Relaxed structures: Be2SbN3

In Be2SbN3, a fraction x of the Sb atoms was replaced by As. Every composition used one cell of 12 atoms with 2 of these sites, and the atoms and the lattice relaxed.

Be2SbN3 (Cmc21), relaxed in r2SCAN (VASP):
{"group": "Cmc2_1", "cell": {"a": 9.116, "b": 5.2, "c": 4.916}, "sites": [["Be", "8b", 0.1794, 0.1638, 0.4976], ["N", "4a", 0, 0.3137, 0.4008], ["N", "8b", 0.1831, 0.1457, 0.8574], ["Sb", "4a", 0, 0.3015, 0.9877]]}

Be2SbN3 (Cmc21), relaxed in PBEsol (Quantum ESPRESSO):
{"group": "Cmc2_1", "cell": {"a": 9.071, "b": 5.188, "c": 4.916}, "sites": [["Be", "8b", 0.1783, 0.1652, 0.4972], ["N", "4a", 0, 0.3115, 0.4036], ["N", "8b", 0.184, 0.1441, 0.8559], ["Sb", "4a", 0, 0.3005, 0.9886]]}

Be2SbN3 (Cmc21), relaxed in PBEsol+D3(BJ) (GPAW):
{"group": "Cmc2_1", "cell": {"a": 9.007, "b": 5.155, "c": 4.883}, "sites": [["Be", "8b", 0.1779, 0.1658, 0.4972], ["N", "4a", 0, 0.3132, 0.4028], ["N", "8b", 0.1833, 0.1443, 0.8561], ["Sb", "4a", 0, 0.3004, 0.989]]}

Be2SbN3 (Cmc21), relaxed in r2SCANh (VASP):
{"group": "Cmc2_1", "cell": {"a": 9.095, "b": 5.186, "c": 4.902}, "sites": [["Be", "8b", 0.1794, 0.1638, 0.4976], ["N", "4a", 0, 0.3149, 0.4], ["N", "8b", 0.1827, 0.1459, 0.8576], ["Sb", "4a", 0, 0.3017, 0.9879]]}

Be4SbAsN6 (Cm), relaxed in PBEsol (Quantum ESPRESSO):
{"group": "Cm", "cell": {"a": 5.107, "b": 8.898, "c": 4.833, "beta": 90.16}, "sites": [["As", "2a", 0.3045, 0, 0.4886], ["Be", "4b", 0.1664, 0.1729, 0.9939], ["Be", "4b", 0.3384, 0.3205, 0.5022], ["N", "2a", 0.1652, 0.5, 0.408], ["N", "2a", 0.3056, 0, 0.8741], ["N", "4b", 0.1578, 0.17, 0.3623], ["N", "4b", 0.3549, 0.3144, 0.8613], ["Sb", "2a", 0.1898, 0.5, 0.9868]]}

Be4SbAsN6 (Cm), relaxed in PBEsol+D3(BJ) (GPAW):
{"group": "Cm", "cell": {"a": 5.078, "b": 8.845, "c": 4.804, "beta": 90.17}, "sites": [["As", "2a", 0.3049, 0, 0.4889], ["Be", "4b", 0.1666, 0.1728, 0.9944], ["Be", "4b", 0.3379, 0.3209, 0.5017], ["N", "2a", 0.1645, 0.5, 0.407], ["N", "2a", 0.3073, 0, 0.8736], ["N", "4b", 0.1579, 0.1696, 0.3624], ["N", "4b", 0.3543, 0.3151, 0.8615], ["Sb", "2a", 0.1898, 0.5, 0.9871]]}

Be4SbAsN6 (Cm), relaxed in r2SCANh (VASP):
{"group": "Cm", "cell": {"a": 5.1, "b": 8.902, "c": 4.814, "beta": 90.14}, "sites": [["As", "2a", 0.3055, 0, 0.4885], ["Be", "4b", 0.1655, 0.1734, 0.9936], ["Be", "4b", 0.3404, 0.319, 0.5032], ["N", "2a", 0.1598, 0.5, 0.4047], ["N", "2a", 0.3082, 0, 0.8693], ["N", "4b", 0.1602, 0.1679, 0.3643], ["N", "4b", 0.3533, 0.3155, 0.8629], ["Sb", "2a", 0.1878, 0.5, 0.9863]]}

Be4SbAsN6 (Cm), relaxed in HSE06 (VASP):
{"group": "Cm", "cell": {"a": 5.093, "b": 8.884, "c": 4.808, "beta": 90.15}, "sites": [["As", "2a", 0.3053, 0, 0.4888], ["Be", "4b", 0.166, 0.1731, 0.9938], ["Be", "4b", 0.3397, 0.3195, 0.5027], ["N", "2a", 0.1601, 0.5, 0.4054], ["N", "2a", 0.308, 0, 0.87], ["N", "4b", 0.1597, 0.1681, 0.3639], ["N", "4b", 0.3538, 0.3153, 0.8626], ["Sb", "2a", 0.1884, 0.5, 0.9866]]}

Be2AsN3 (Cmc21), relaxed in r2SCAN (VASP):
{"group": "Cmc2_1", "cell": {"a": 8.713, "b": 5.016, "c": 4.74}, "sites": [["As", "4a", 0, 0.3154, 0.9865], ["Be", "8b", 0.1742, 0.162, 0.4991], ["N", "4a", 0, 0.3316, 0.3758], ["N", "8b", 0.1703, 0.1616, 0.869]]}

Be2AsN3 (Cmc21), relaxed in PBEsol+D3(BJ) (GPAW):
{"group": "Cmc2_1", "cell": {"a": 8.666, "b": 4.995, "c": 4.725}, "sites": [["As", "4a", 0, 0.3143, 0.987], ["Be", "8b", 0.1734, 0.1633, 0.4987], ["N", "4a", 0, 0.3291, 0.3789], ["N", "8b", 0.1715, 0.16, 0.8675]]}
